Relaxed surfaces of Li7Nb12O24 (P-1)

Miller indices refer to the conventional cell with roughly a = 5.1 Å, b = 8.9 Å, c = 11.0 Å, alpha = 82.2°, beta = 76.6°, gamma = 90.0°. A slab's termination, or an adsorbate's site, needn't be the most stable one. Unless it was free, the lattice is the bulk crystal's, which may come from another functional.

A (001) slab (14 Li, 24 Nb and 48 O atoms), relaxed in RPBE:
86
Lattice="10.269 0 0 -5.1344 8.9054 0 0 0 25.6419" pbc="T T F"
Li 7.605 1.486 7.817
Li 2.472 4.454 7.82
Li -2.662 7.422 7.817
O 6.787 0.053 8.865
O 4.174 1.496 8.94
O 9.252 1.493 8.864
O 6.774 2.908 8.866
O 1.637 3.008 8.866
O -0.939 4.453 8.94
O 4.138 4.453 8.867
O 1.637 5.899 8.867
O 6.775 5.998 8.865
O -1.017 7.414 8.866
O 4.174 7.408 8.938
O -3.48 8.853 8.865
Nb 3.36 0.025 10.141
Nb 0.746 1.462 10.07
Nb 5.855 1.467 10.139
Nb 3.318 2.984 10.149
Nb 8.465 3.011 10.141
Nb 0.777 4.454 10.149
Nb 5.92 4.452 10.072
Nb -1.804 5.895 10.139
Nb 0.746 7.444 10.071
Nb 5.855 7.44 10.138
Nb 3.361 8.882 10.137
Nb 3.318 5.922 10.151
O 1.657 0.004 11.381
O 4.157 1.53 11.429
O 9.298 1.523 11.381
O 1.577 2.905 11.391
O 6.721 2.93 11.383
O -0.9 4.454 11.429
O 4.257 4.452 11.391
O 1.577 6.002 11.391
O 6.723 5.976 11.384
O -0.972 7.378 11.383
O 4.158 7.38 11.427
O 1.661 8.902 11.384
Li 2.439 1.497 12.821
Li 7.599 1.462 12.827
Li -0.064 2.953 12.821
Li 5.046 2.988 12.815
Li 5.065 5.916 12.821
Li -0.081 5.956 12.814
Li -2.677 7.399 12.828
Li 2.445 7.44 12.821
O 8.488 2.92 14.213
O 3.352 5.976 14.215
O -1.859 8.902 14.213
O 0.798 1.545 14.251
O 5.923 1.52 14.259
O 3.346 2.927 14.261
O 0.718 4.446 14.261
O 5.849 4.454 14.258
O -1.787 5.978 14.259
O 0.787 7.38 14.258
O 5.934 7.354 14.251
O 3.254 8.904 14.251
Nb 4.18 1.44 15.501
Nb 9.327 1.466 15.493
Nb 6.79 2.984 15.503
Nb -0.984 4.426 15.5
Nb 4.149 4.474 15.505
Nb 1.655 5.916 15.504
Nb 4.192 7.434 15.491
Nb -0.954 7.461 15.503
Nb -3.536 8.902 15.493
Nb 1.63 2.989 15.572
Nb 6.765 5.912 15.571
Nb 1.591 8.903 15.57
O 8.471 2.954 16.702
O 3.336 5.947 16.704
O -1.819 8.903 16.702
O 0.739 1.442 16.776
O 5.87 1.542 16.776
O 3.393 2.957 16.778
O 5.857 4.397 16.777
O 0.721 4.503 16.777
O -1.742 5.942 16.776
O 0.736 7.358 16.777
O 5.874 7.457 16.775
O 3.372 8.902 16.775
Li 5.04 2.964 17.825
Li -0.097 5.934 17.825
Li 5.038 8.901 17.822

A (001) slab with H added as an adsorbate (1 H, 14 Li, 24 Nb and 48 O atoms), relaxed in RPBE with the first 47 atoms held:
87
Lattice="10.269 0 0 -5.1344 8.9054 0 0 0 25.6419" pbc="T T F"
Li 7.605 1.486 6.567
Li 2.472 4.454 6.57
Li -2.662 7.422 6.567
O 6.787 0.053 7.615
O 9.252 1.493 7.614
O 6.774 2.908 7.616
O 1.637 3.008 7.616
O 4.138 4.453 7.617
O 1.637 5.899 7.617
O 6.775 5.998 7.615
O -1.017 7.414 7.616
O -3.48 8.853 7.615
O 4.174 1.496 7.69
O -0.939 4.453 7.69
O 4.174 7.408 7.688
Nb 0.746 1.462 8.82
Nb 5.92 4.452 8.822
Nb 0.746 7.444 8.821
Nb 3.36 0.025 8.891
Nb 5.855 1.467 8.889
Nb 3.318 2.984 8.899
Nb 8.465 3.011 8.891
Nb 0.777 4.454 8.899
Nb -1.804 5.895 8.889
Nb 3.318 5.922 8.901
Nb 5.855 7.44 8.888
Nb 3.361 8.882 8.887
O 1.657 0.004 10.131
O 9.298 1.523 10.131
O 1.577 2.905 10.141
O 6.721 2.93 10.133
O 4.257 4.452 10.141
O 1.577 6.002 10.141
O 6.723 5.976 10.134
O -0.972 7.378 10.133
O 1.661 8.902 10.134
O 4.157 1.53 10.179
O -0.9 4.454 10.179
O 4.158 7.38 10.177
Li 2.439 1.497 11.571
Li 7.599 1.462 11.577
Li -0.064 2.953 11.571
Li 5.046 2.988 11.565
Li 5.065 5.916 11.571
Li -0.081 5.956 11.564
Li -2.677 7.399 11.578
Li 2.445 7.44 11.571
O 3.29 0.001 13.046
O 8.388 0.003 12.997
O 0.801 1.539 12.999
O 5.926 1.518 12.999
O 3.349 2.93 12.998
O 8.492 2.924 12.952
O 0.733 4.431 13.001
O 5.864 4.478 12.998
O -1.785 5.984 12.995
O 3.356 5.981 12.955
O 0.79 7.391 12.999
O 5.937 7.37 12.999
Nb 1.563 0.001 14.247
Nb 4.218 1.496 14.244
Nb 9.319 1.475 14.239
Nb 6.783 3.001 14.242
Nb -0.969 4.435 14.241
Nb 4.165 4.474 14.245
Nb 1.648 5.908 14.244
Nb -0.917 7.414 14.247
Nb 4.184 7.434 14.237
Nb 6.724 0.002 14.316
Nb 1.639 2.981 14.317
Nb 6.774 5.929 14.316
O 8.473 2.961 15.449
O 8.491 0.002 15.522
O 0.733 1.436 15.536
O 5.877 1.545 15.533
O 3.401 2.96 15.535
O 5.878 4.431 15.524
O 0.742 4.478 15.525
O -1.734 5.947 15.533
O 3.338 5.949 15.451
O 0.742 7.364 15.534
O 5.867 7.473 15.535
O 3.32 0.002 15.586
Li 5.081 3.028 16.541
Li -0.056 5.881 16.543
H 3.316 0.007 16.552
Li 10.102 0.001 16.551

A (001) slab with N added as an adsorbate (14 Li, 1 N, 24 Nb and 48 O atoms), relaxed in RPBE with the first 47 atoms held:
87
Lattice="10.269 0 0 -5.1344 8.9054 0 0 0 25.6419" pbc="T T F"
Li 7.605 1.486 6.567
Li 2.472 4.454 6.57
Li -2.662 7.422 6.567
O 6.787 0.053 7.615
O 9.252 1.493 7.614
O 6.774 2.908 7.616
O 1.637 3.008 7.616
O 4.138 4.453 7.617
O 1.637 5.899 7.617
O 6.775 5.998 7.615
O -1.017 7.414 7.616
O -3.48 8.853 7.615
O 4.174 1.496 7.69
O -0.939 4.453 7.69
O 4.174 7.408 7.688
Nb 0.746 1.462 8.82
Nb 5.92 4.452 8.822
Nb 0.746 7.444 8.821
Nb 3.36 0.025 8.891
Nb 5.855 1.467 8.889
Nb 3.318 2.984 8.899
Nb 8.465 3.011 8.891
Nb 0.777 4.454 8.899
Nb -1.804 5.895 8.889
Nb 3.318 5.922 8.901
Nb 5.855 7.44 8.888
Nb 3.361 8.882 8.887
O 1.657 0.004 10.131
O 9.298 1.523 10.131
O 1.577 2.905 10.141
O 6.721 2.93 10.133
O 4.257 4.452 10.141
O 1.577 6.002 10.141
O 6.723 5.976 10.134
O -0.972 7.378 10.133
O 1.661 8.902 10.134
O 4.157 1.53 10.179
O -0.9 4.454 10.179
O 4.158 7.38 10.177
Li 2.439 1.497 11.571
Li 7.599 1.462 11.577
Li -0.064 2.953 11.571
Li 5.046 2.988 11.565
Li 5.065 5.916 11.571
Li -0.081 5.956 11.564
Li -2.677 7.399 11.578
Li 2.445 7.44 11.571
O 3.397 0 12.952
O 0.842 1.514 13.011
O 5.836 1.72 12.975
O 8.469 2.829 12.974
O 3.333 2.977 13
O 0.719 4.389 13.004
O 5.849 4.521 13.001
O -1.801 5.936 12.998
O 3.331 6.076 12.977
O 0.703 7.193 12.981
O 5.977 7.395 13.012
O 8.578 0.003 13.112
Nb 4.227 1.562 14.215
Nb 6.706 3.039 14.228
Nb -0.984 4.389 14.248
Nb 1.571 5.87 14.233
Nb -0.908 7.348 14.22
Nb 1.711 0.001 14.256
Nb 9.423 1.433 14.268
Nb 1.647 2.977 14.324
Nb 4.149 4.52 14.252
Nb 6.781 5.932 14.323
Nb 4.288 7.476 14.267
O 3.536 0.003 15.407
O 8.401 2.823 15.428
O 3.267 6.087 15.431
O 0.832 1.444 15.543
O 3.388 3.001 15.523
O 0.722 4.453 15.531
O 5.858 4.454 15.53
O -1.748 5.905 15.521
O -4.303 7.464 15.543
O 5.822 1.681 15.63
O 0.686 7.225 15.637
O 8.76 0.002 15.738
Nb 6.795 0.001 16.314
Li 0.159 0.001 16.708
Li 4.983 3.104 16.67
Li -0.156 5.799 16.672
N 6.737 0.005 18.01

A (001) slab (14 Li, 24 Nb and 48 O atoms), relaxed in RPBE with the first 47 atoms held:
86
Lattice="10.269 0 0 -5.1344 8.9054 0 0 0 25.6419" pbc="T T F"
Li 7.605 1.486 6.567
Li 2.472 4.454 6.57
Li -2.662 7.422 6.567
O 6.787 0.053 7.615
O 9.252 1.493 7.614
O 6.774 2.908 7.616
O 1.637 3.008 7.616
O 4.138 4.453 7.617
O 1.637 5.899 7.617
O 6.775 5.998 7.615
O -1.017 7.414 7.616
O -3.48 8.853 7.615
O 4.174 1.496 7.69
O -0.939 4.453 7.69
O 4.174 7.408 7.688
Nb 0.746 1.462 8.82
Nb 5.92 4.452 8.822
Nb 0.746 7.444 8.821
Nb 3.36 0.025 8.891
Nb 5.855 1.467 8.889
Nb 3.318 2.984 8.899
Nb 8.465 3.011 8.891
Nb 0.777 4.454 8.899
Nb -1.804 5.895 8.889
Nb 3.318 5.922 8.901
Nb 5.855 7.44 8.888
Nb 3.361 8.882 8.887
O 1.657 0.004 10.131
O 9.298 1.523 10.131
O 1.577 2.905 10.141
O 6.721 2.93 10.133
O 4.257 4.452 10.141
O 1.577 6.002 10.141
O 6.723 5.976 10.134
O -0.972 7.378 10.133
O 1.661 8.902 10.134
O 4.157 1.53 10.179
O -0.9 4.454 10.179
O 4.158 7.38 10.177
Li 2.439 1.497 11.571
Li 7.599 1.462 11.577
Li -0.064 2.953 11.571
Li 5.046 2.988 11.565
Li 5.065 5.916 11.571
Li -0.081 5.956 11.564
Li -2.677 7.399 11.578
Li 2.445 7.44 11.571
O 3.4 -0.001 12.955
O 0.853 1.52 13.004
O 5.869 1.727 12.974
O 8.487 2.849 12.952
O 3.349 2.96 13
O 0.738 4.388 13
O 5.868 4.52 12.997
O -1.785 5.952 12.998
O 3.349 6.055 12.955
O 0.735 7.184 12.979
O 5.988 7.388 13.004
O 8.611 0.003 13.059
Nb 9.424 1.438 14.236
Nb 4.244 1.542 14.225
Nb 6.72 3.043 14.223
Nb -0.975 4.388 14.234
Nb 4.159 4.52 14.238
Nb 1.586 5.865 14.227
Nb -0.891 7.367 14.228
Nb 4.289 7.47 14.235
Nb 1.728 0.001 14.252
Nb 1.659 2.97 14.321
Nb 6.793 5.938 14.319
O 3.475 0.002 15.441
O 8.431 2.86 15.424
O 3.297 6.049 15.428
O 0.814 1.444 15.543
O 3.396 2.996 15.529
O 0.737 4.447 15.536
O 5.873 4.46 15.534
O -1.74 5.91 15.528
O 5.948 7.463 15.542
O 5.843 1.653 15.736
O 0.707 7.253 15.741
O 8.651 0.001 15.751
Nb 6.756 0 16.023
Li 0.208 0.004 16.638
Li 4.936 3.21 16.629
Li -0.201 5.696 16.631

A (001) slab with C added as an adsorbate (1 C, 14 Li, 24 Nb and 48 O atoms), relaxed in RPBE with the first 59 atoms held:
87
Lattice="10.269 0 0 -5.1344 8.9054 0 0 0 25.6419" pbc="T T F"
Li 7.605 1.486 6.567
Li 2.472 4.454 6.57
Li -2.662 7.422 6.567
O 6.787 0.053 7.615
O 9.252 1.493 7.614
O 6.774 2.908 7.616
O 1.637 3.008 7.616
O 4.138 4.453 7.617
O 1.637 5.899 7.617
O 6.775 5.998 7.615
O -1.017 7.414 7.616
O -3.48 8.853 7.615
O 4.174 1.496 7.69
O -0.939 4.453 7.69
O 4.174 7.408 7.688
Nb 0.746 1.462 8.82
Nb 5.92 4.452 8.822
Nb 0.746 7.444 8.821
Nb 3.36 0.025 8.891
Nb 5.855 1.467 8.889
Nb 3.318 2.984 8.899
Nb 8.465 3.011 8.891
Nb 0.777 4.454 8.899
Nb -1.804 5.895 8.889
Nb 3.318 5.922 8.901
Nb 5.855 7.44 8.888
Nb 3.361 8.882 8.887
O 1.657 0.004 10.131
O 9.298 1.523 10.131
O 1.577 2.905 10.141
O 6.721 2.93 10.133
O 4.257 4.452 10.141
O 1.577 6.002 10.141
O 6.723 5.976 10.134
O -0.972 7.378 10.133
O 1.661 8.902 10.134
O 4.157 1.53 10.179
O -0.9 4.454 10.179
O 4.158 7.38 10.177
Li 2.439 1.497 11.571
Li 7.599 1.462 11.577
Li -0.064 2.953 11.571
Li 5.046 2.988 11.565
Li 5.065 5.916 11.571
Li -0.081 5.956 11.564
Li -2.677 7.399 11.578
Li 2.445 7.44 11.571
O 0.798 1.545 13.001
O 5.923 1.52 13.009
O 3.346 2.927 13.011
O 8.488 2.92 12.963
O 0.718 4.446 13.011
O 5.849 4.454 13.008
O -1.787 5.978 13.009
O 3.352 5.976 12.965
O 0.787 7.38 13.008
O 5.934 7.354 13.001
O -1.859 8.902 12.963
O 3.254 8.904 13.001
Nb 9.329 1.462 14.25
Nb 4.195 7.438 14.248
Nb 4.179 1.44 14.251
Nb 1.63 2.989 14.322
Nb 6.791 2.983 14.253
Nb -0.984 4.424 14.251
Nb 4.149 4.476 14.255
Nb 1.656 5.917 14.254
Nb 6.764 5.912 14.321
Nb -0.955 7.461 14.253
Nb -3.541 8.902 14.25
Nb 1.591 8.903 14.321
O 8.469 2.958 15.447
O 3.334 5.944 15.449
O -1.814 8.903 15.447
O 0.741 1.445 15.512
O 5.868 1.547 15.52
O 3.398 2.957 15.522
O 5.854 4.394 15.521
O 0.718 4.507 15.521
O -1.736 5.943 15.52
O 0.734 7.354 15.521
O 5.876 7.454 15.511
O 3.366 8.903 15.509
Li 5.041 2.965 16.618
Li -0.095 5.935 16.618
Li 5.042 8.902 16.77
C 5.008 8.892 19.051

A (001) slab with C added as an adsorbate (1 C, 14 Li, 24 Nb and 48 O atoms), relaxed in RPBE with the first 59 atoms held:
87
Lattice="10.269 0 0 -5.1344 8.9054 0 0 0 25.6419" pbc="T T F"
Li 7.605 1.486 6.567
Li 2.472 4.454 6.57
Li -2.662 7.422 6.567
O 6.787 0.053 7.615
O 9.252 1.493 7.614
O 6.774 2.908 7.616
O 1.637 3.008 7.616
O 4.138 4.453 7.617
O 1.637 5.899 7.617
O 6.775 5.998 7.615
O -1.017 7.414 7.616
O -3.48 8.853 7.615
O 4.174 1.496 7.69
O -0.939 4.453 7.69
O 4.174 7.408 7.688
Nb 0.746 1.462 8.82
Nb 5.92 4.452 8.822
Nb 0.746 7.444 8.821
Nb 3.36 0.025 8.891
Nb 5.855 1.467 8.889
Nb 3.318 2.984 8.899
Nb 8.465 3.011 8.891
Nb 0.777 4.454 8.899
Nb -1.804 5.895 8.889
Nb 3.318 5.922 8.901
Nb 5.855 7.44 8.888
Nb 3.361 8.882 8.887
O 1.657 0.004 10.131
O 9.298 1.523 10.131
O 1.577 2.905 10.141
O 6.721 2.93 10.133
O 4.257 4.452 10.141
O 1.577 6.002 10.141
O 6.723 5.976 10.134
O -0.972 7.378 10.133
O 1.661 8.902 10.134
O 4.157 1.53 10.179
O -0.9 4.454 10.179
O 4.158 7.38 10.177
Li 2.439 1.497 11.571
Li 7.599 1.462 11.577
Li -0.064 2.953 11.571
Li 5.046 2.988 11.565
Li 5.065 5.916 11.571
Li -0.081 5.956 11.564
Li -2.677 7.399 11.578
Li 2.445 7.44 11.571
O 0.798 1.545 13.001
O 5.923 1.52 13.009
O 3.346 2.927 13.011
O 8.488 2.92 12.963
O 0.718 4.446 13.011
O 5.849 4.454 13.008
O -1.787 5.978 13.009
O 3.352 5.976 12.965
O 0.787 7.38 13.008
O 5.934 7.354 13.001
O -1.859 8.902 12.963
O 3.254 8.904 13.001
Nb 4.184 7.419 14.235
Nb 4.188 1.451 14.253
Nb 9.262 1.458 14.264
Nb 1.664 3.047 14.309
Nb 6.771 2.981 14.254
Nb -0.979 4.439 14.253
Nb 4.168 4.481 14.257
Nb 1.651 5.935 14.256
Nb 6.768 5.906 14.319
Nb -0.948 7.443 14.254
Nb -3.51 8.841 14.265
Nb 1.583 8.904 14.319
O 5.852 1.536 15.532
O 8.459 2.943 15.45
O 3.397 2.985 15.527
O 5.866 4.401 15.535
O 0.743 4.52 15.527
O -1.738 5.924 15.532
O 3.345 5.963 15.46
O 0.734 7.368 15.534
O 5.868 7.433 15.53
O -1.823 8.887 15.451
O 3.355 8.887 15.529
C 0.807 1.56 15.681
Li 5.039 2.974 16.584
Li -0.087 5.938 16.584
Li 4.844 8.562 16.745
O 0.714 1.396 16.903

A (001) slab with S added as an adsorbate (14 Li, 24 Nb, 48 O and 1 S atoms), relaxed in RPBE with the first 47 atoms held:
87
Lattice="10.269 0 0 -5.1344 8.9054 0 0 0 25.6419" pbc="T T F"
Li 7.605 1.486 6.567
Li 2.472 4.454 6.57
Li -2.662 7.422 6.567
O 6.787 0.053 7.615
O 9.252 1.493 7.614
O 6.774 2.908 7.616
O 1.637 3.008 7.616
O 4.138 4.453 7.617
O 1.637 5.899 7.617
O 6.775 5.998 7.615
O -1.017 7.414 7.616
O -3.48 8.853 7.615
O 4.174 1.496 7.69
O -0.939 4.453 7.69
O 4.174 7.408 7.688
Nb 0.746 1.462 8.82
Nb 5.92 4.452 8.822
Nb 0.746 7.444 8.821
Nb 3.36 0.025 8.891
Nb 5.855 1.467 8.889
Nb 3.318 2.984 8.899
Nb 8.465 3.011 8.891
Nb 0.777 4.454 8.899
Nb -1.804 5.895 8.889
Nb 3.318 5.922 8.901
Nb 5.855 7.44 8.888
Nb 3.361 8.882 8.887
O 1.657 0.004 10.131
O 9.298 1.523 10.131
O 1.577 2.905 10.141
O 6.721 2.93 10.133
O 4.257 4.452 10.141
O 1.577 6.002 10.141
O 6.723 5.976 10.134
O -0.972 7.378 10.133
O 1.661 8.902 10.134
O 4.157 1.53 10.179
O -0.9 4.454 10.179
O 4.158 7.38 10.177
Li 2.439 1.497 11.571
Li 7.599 1.462 11.577
Li -0.064 2.953 11.571
Li 5.046 2.988 11.565
Li 5.065 5.916 11.571
Li -0.081 5.956 11.564
Li -2.677 7.399 11.578
Li 2.445 7.44 11.571
O 8.403 0.001 13.006
O 0.793 1.548 12.994
O 5.947 1.528 12.99
O 3.355 2.943 12.99
O 8.499 2.919 13.001
O 0.728 4.438 13.015
O 5.858 4.467 13.013
O -1.778 5.966 12.988
O 3.363 5.982 13.003
O 0.811 7.376 12.99
O 5.929 7.356 12.994
O -1.846 8.904 12.977
Nb 4.218 1.482 14.202
Nb -0.916 7.423 14.203
Nb -3.56 8.905 14.208
Nb 6.728 0 14.3
Nb 9.324 1.461 14.281
Nb 1.646 2.984 14.309
Nb 6.78 3.008 14.284
Nb -0.958 4.435 14.284
Nb 4.176 4.469 14.288
Nb 1.646 5.897 14.286
Nb 6.78 5.921 14.307
Nb 4.19 7.444 14.279
O 8.468 -0.001 15.495
O 0.78 1.424 15.512
O 5.849 1.513 15.506
O 3.401 2.911 15.508
O 8.477 2.954 15.477
O 5.889 4.446 15.5
O 0.753 4.459 15.502
O -1.734 5.992 15.506
O 3.343 5.952 15.48
O 0.715 7.392 15.506
O 5.914 7.48 15.512
O 3.325 0 15.555
Li 4.596 2.165 16.875
Li -0.538 6.731 16.875
Li -4.31 8.904 16.879
S -1.801 8.903 17.347

A (001) slab with S added as an adsorbate (14 Li, 24 Nb, 48 O and 1 S atoms), relaxed in RPBE with the first 47 atoms held:
87
Lattice="10.269 0 0 -5.1344 8.9054 0 0 0 25.6419" pbc="T T F"
Li 7.605 1.486 6.567
Li 2.472 4.454 6.57
Li -2.662 7.422 6.567
O 6.787 0.053 7.615
O 9.252 1.493 7.614
O 6.774 2.908 7.616
O 1.637 3.008 7.616
O 4.138 4.453 7.617
O 1.637 5.899 7.617
O 6.775 5.998 7.615
O -1.017 7.414 7.616
O -3.48 8.853 7.615
O 4.174 1.496 7.69
O -0.939 4.453 7.69
O 4.174 7.408 7.688
Nb 0.746 1.462 8.82
Nb 5.92 4.452 8.822
Nb 0.746 7.444 8.821
Nb 3.36 0.025 8.891
Nb 5.855 1.467 8.889
Nb 3.318 2.984 8.899
Nb 8.465 3.011 8.891
Nb 0.777 4.454 8.899
Nb -1.804 5.895 8.889
Nb 3.318 5.922 8.901
Nb 5.855 7.44 8.888
Nb 3.361 8.882 8.887
O 1.657 0.004 10.131
O 9.298 1.523 10.131
O 1.577 2.905 10.141
O 6.721 2.93 10.133
O 4.257 4.452 10.141
O 1.577 6.002 10.141
O 6.723 5.976 10.134
O -0.972 7.378 10.133
O 1.661 8.902 10.134
O 4.157 1.53 10.179
O -0.9 4.454 10.179
O 4.158 7.38 10.177
Li 2.439 1.497 11.571
Li 7.599 1.462 11.577
Li -0.064 2.953 11.571
Li 5.046 2.988 11.565
Li 5.065 5.916 11.571
Li -0.081 5.956 11.564
Li -2.677 7.399 11.578
Li 2.445 7.44 11.571
O 3.287 0.01 12.997
O 8.399 0.006 13.004
O 5.935 1.531 12.985
O 0.795 1.552 12.998
O 3.353 2.941 12.988
O 8.505 2.925 12.988
O 0.723 4.447 13.012
O 5.859 4.477 13.01
O -1.788 5.975 12.995
O 3.353 5.997 12.991
O 0.8 7.386 12.996
O 5.93 7.36 13
Nb 1.571 0.004 14.219
Nb 4.215 1.491 14.226
Nb -0.924 7.432 14.214
Nb 6.725 0.011 14.302
Nb 9.322 1.464 14.279
Nb 1.644 2.993 14.309
Nb 6.787 3.007 14.255
Nb -0.962 4.444 14.282
Nb 4.161 4.483 14.259
Nb 1.638 5.906 14.285
Nb 6.773 5.927 14.318
Nb 4.188 7.451 14.278
O 8.461 0.006 15.49
O 0.776 1.432 15.514
O 5.87 1.545 15.5
O 3.403 2.953 15.504
O 8.471 2.963 15.467
O 5.862 4.41 15.528
O 0.75 4.466 15.496
O -1.74 5.991 15.511
O 3.339 5.954 15.47
O 0.71 7.4 15.509
O 5.907 7.48 15.517
O 3.321 0.009 15.565
Li 4.999 2.882 16.65
Li 0.878 0.002 16.906
Li -0.566 6.78 16.901
S -1.815 8.886 17.358

A (001) slab with S added as an adsorbate (14 Li, 24 Nb, 48 O and 1 S atoms), relaxed in RPBE with the first 47 atoms held:
87
Lattice="10.269 0 0 -5.1344 8.9054 0 0 0 25.6419" pbc="T T F"
Li 7.605 1.486 6.567
Li 2.472 4.454 6.57
Li -2.662 7.422 6.567
O 6.787 0.053 7.615
O 9.252 1.493 7.614
O 6.774 2.908 7.616
O 1.637 3.008 7.616
O 4.138 4.453 7.617
O 1.637 5.899 7.617
O 6.775 5.998 7.615
O -1.017 7.414 7.616
O -3.48 8.853 7.615
O 4.174 1.496 7.69
O -0.939 4.453 7.69
O 4.174 7.408 7.688
Nb 0.746 1.462 8.82
Nb 5.92 4.452 8.822
Nb 0.746 7.444 8.821
Nb 3.36 0.025 8.891
Nb 5.855 1.467 8.889
Nb 3.318 2.984 8.899
Nb 8.465 3.011 8.891
Nb 0.777 4.454 8.899
Nb -1.804 5.895 8.889
Nb 3.318 5.922 8.901
Nb 5.855 7.44 8.888
Nb 3.361 8.882 8.887
O 1.657 0.004 10.131
O 9.298 1.523 10.131
O 1.577 2.905 10.141
O 6.721 2.93 10.133
O 4.257 4.452 10.141
O 1.577 6.002 10.141
O 6.723 5.976 10.134
O -0.972 7.378 10.133
O 1.661 8.902 10.134
O 4.157 1.53 10.179
O -0.9 4.454 10.179
O 4.158 7.38 10.177
Li 2.439 1.497 11.571
Li 7.599 1.462 11.577
Li -0.064 2.953 11.571
Li 5.046 2.988 11.565
Li 5.065 5.916 11.571
Li -0.081 5.956 11.564
Li -2.677 7.399 11.578
Li 2.445 7.44 11.571
O -1.876 8.901 12.884
O 5.932 1.533 12.996
O 0.77 1.559 12.993
O 3.333 2.947 12.998
O 8.475 2.916 13.024
O 5.827 4.446 13.027
O 0.697 4.453 13.029
O -1.8 5.957 12.996
O 3.34 5.979 13.027
O 5.905 7.34 12.993
O 0.796 7.367 12.996
O 3.253 8.903 13.015
Nb 4.176 1.452 14.185
Nb -0.959 7.448 14.188
Nb -3.562 8.902 14.181
Nb 9.32 1.457 14.302
Nb 1.615 2.998 14.316
Nb 6.765 2.989 14.31
Nb -0.99 4.428 14.308
Nb 4.143 4.471 14.313
Nb 1.63 5.91 14.312
Nb 6.75 5.901 14.314
Nb 4.185 7.442 14.301
Nb 1.582 8.903 14.304
O -1.83 8.904 15.396
O 0.798 1.419 15.496
O 5.801 1.494 15.494
O 3.378 2.877 15.494
O 8.455 2.95 15.49
O 5.864 4.436 15.498
O 0.727 4.463 15.499
O -1.757 6.02 15.492
O 3.32 5.95 15.493
O 0.667 7.406 15.495
O 5.932 7.479 15.496
O 3.301 8.902 15.489
Li 4.377 1.771 17.03
Li -0.755 7.117 17.032
Li -3.81 8.898 17.034
S -1.767 8.897 18.228

A (001) slab (14 Li, 24 Nb and 48 O atoms), relaxed in RPBE with the first 47 atoms held:
86
Lattice="10.269 0 0 -5.1344 8.9054 0 0 0 25.6419" pbc="T T F"
Li 7.605 1.486 6.567
Li 2.472 4.454 6.57
Li -2.662 7.422 6.567
O 6.787 0.053 7.615
O 9.252 1.493 7.614
O 6.774 2.908 7.616
O 1.637 3.008 7.616
O 4.138 4.453 7.617
O 1.637 5.899 7.617
O 6.775 5.998 7.615
O -1.017 7.414 7.616
O -3.48 8.853 7.615
O 4.174 1.496 7.69
O -0.939 4.453 7.69
O 4.174 7.408 7.688
Nb 0.746 1.462 8.82
Nb 5.92 4.452 8.822
Nb 0.746 7.444 8.821
Nb 3.36 0.025 8.891
Nb 5.855 1.467 8.889
Nb 3.318 2.984 8.899
Nb 8.465 3.011 8.891
Nb 0.777 4.454 8.899
Nb -1.804 5.895 8.889
Nb 3.318 5.922 8.901
Nb 5.855 7.44 8.888
Nb 3.361 8.882 8.887
O 1.657 0.004 10.131
O 9.298 1.523 10.131
O 1.577 2.905 10.141
O 6.721 2.93 10.133
O 4.257 4.452 10.141
O 1.577 6.002 10.141
O 6.723 5.976 10.134
O -0.972 7.378 10.133
O 1.661 8.902 10.134
O 4.157 1.53 10.179
O -0.9 4.454 10.179
O 4.158 7.38 10.177
Li 2.439 1.497 11.571
Li 7.599 1.462 11.577
Li -0.064 2.953 11.571
Li 5.046 2.988 11.565
Li 5.065 5.916 11.571
Li -0.081 5.956 11.564
Li -2.677 7.399 11.578
Li 2.445 7.44 11.571
O 0.813 1.546 13.005
O 5.941 1.519 13.012
O 3.362 2.929 13.015
O 8.504 2.921 12.969
O 0.734 4.447 13.018
O 5.864 4.452 13.016
O -1.772 5.976 13.012
O 3.369 5.975 12.972
O 0.804 7.381 13.011
O 5.948 7.353 13.005
O -1.844 8.902 12.964
O 3.271 8.904 13.008
Nb 9.343 1.466 14.249
Nb 4.209 7.433 14.247
Nb -3.519 8.902 14.246
Nb 4.196 1.44 14.252
Nb 1.646 2.988 14.327
Nb 6.804 2.983 14.258
Nb -0.968 4.426 14.258
Nb 4.166 4.474 14.262
Nb 1.67 5.916 14.26
Nb 6.781 5.912 14.325
Nb -0.939 7.46 14.254
Nb 1.607 8.903 14.325
O 0.757 1.442 15.53
O 5.885 1.539 15.529
O 3.408 2.954 15.532
O 8.486 2.954 15.458
O 5.873 4.396 15.533
O 0.736 4.504 15.534
O -1.727 5.944 15.53
O 3.351 5.947 15.46
O 0.75 7.361 15.53
O 5.891 7.456 15.529
O -1.803 8.903 15.453
O 3.39 8.902 15.531
Li 5.053 2.958 16.58
Li -0.083 5.94 16.58
Li 5.058 8.901 16.577
